Relaxed structures: Ag(111) on ZrO2(210) (polar orthorhombic hafnia structure)

The metal film is strained to fit the substrate, and the learned potential PET-MAD placed it. DFT then relaxed the substrate's upper half and the film's two nearest planes, with the rest of the film rigid.

The substrate's slab alone (32 O and 16 Zr atoms), relaxed in r2SCAN+rVV10:
48
Lattice="0 5.0843 0 -11.4129 0 0 0 0 29.0903" pbc="T T F"
O -1.14 0.905 5.537
O -6.975 1.186 5.5
Zr -5.427 0.148 6.143
O -3.834 1.357 6.306
Zr -11.19 2.089 6.309
O -9.582 0.937 6.485
O -3.708 3.948 6.546
O -9.53 3.463 6.622
Zr -7.883 2.297 6.917
O -6.193 3.498 6.891
Zr -2.205 0.109 7.046
O -0.918 3.475 7.254
O -5.745 0.954 7.963
O -0.275 0.999 8.043
Zr -4.341 2.63 7.973
Zr -9.827 4.919 8.22
O -8.247 1.211 8.626
O -2.832 1.285 8.72
O -8.144 3.771 8.846
O -2.765 3.809 9.026
Zr -1.084 2.549 9.271
O -10.61 3.28 9.332
Zr -6.64 0.007 9.559
O -5.507 3.253 9.575
O -10.098 0.754 10.287
Zr -8.906 2.48 10.34
Zr -2.984 0.078 10.595
O -4.902 0.753 10.562
O -1.333 1.314 10.899
O -7.379 1.206 11.067
O -1.276 3.873 11.183
O -7.277 3.732 11.284
Zr -5.676 2.395 11.679
O -3.824 3.588 11.843
O -9.779 3.515 11.924
Zr -11.181 0.106 11.955
O -3.202 0.995 12.627
Zr -1.909 2.693 12.857
O -9.332 0.975 12.969
Zr -7.628 4.842 12.971
O -5.994 0.941 13.276
O -0.407 1.435 13.368
O -5.928 3.501 13.414
O -0.264 3.927 13.601
Zr -4.329 4.671 13.564
Zr -10.09 2.708 13.743
O -2.96 3.502 14.357
O -8.55 3.749 14.394

The strained film alone (32 Ag atoms), relaxed in r2SCAN+rVV10:
32
Lattice="0 5.0843 0 -11.4129 0 0 0 0 29.0903" pbc="T T F"
Ag -8.594 0.813 16.289
Ag -5.74 0.813 16.289
Ag -2.887 0.813 16.289
Ag -0.034 0.813 16.289
Ag -10.02 3.355 16.289
Ag -7.167 3.355 16.289
Ag -4.314 3.355 16.289
Ag -1.46 3.355 16.289
Ag -8.593 2.475 18.619
Ag -5.74 2.475 18.619
Ag -2.887 2.475 18.619
Ag -0.033 2.475 18.619
Ag -10.02 5.017 18.619
Ag -7.166 5.017 18.619
Ag -4.313 5.017 18.619
Ag -1.46 5.017 18.619
Ag -10.018 1.606 20.949
Ag -7.164 1.606 20.949
Ag -4.311 1.606 20.949
Ag -1.458 1.606 20.949
Ag -8.591 4.148 20.949
Ag -5.738 4.148 20.949
Ag -2.884 4.148 20.949
Ag -0.031 4.148 20.949
Ag -8.591 0.759 23.302
Ag -5.738 0.759 23.302
Ag -2.884 0.759 23.302
Ag -0.031 0.759 23.302
Ag -10.018 3.301 23.302
Ag -7.164 3.301 23.302
Ag -4.311 3.301 23.302
Ag -1.458 3.301 23.302
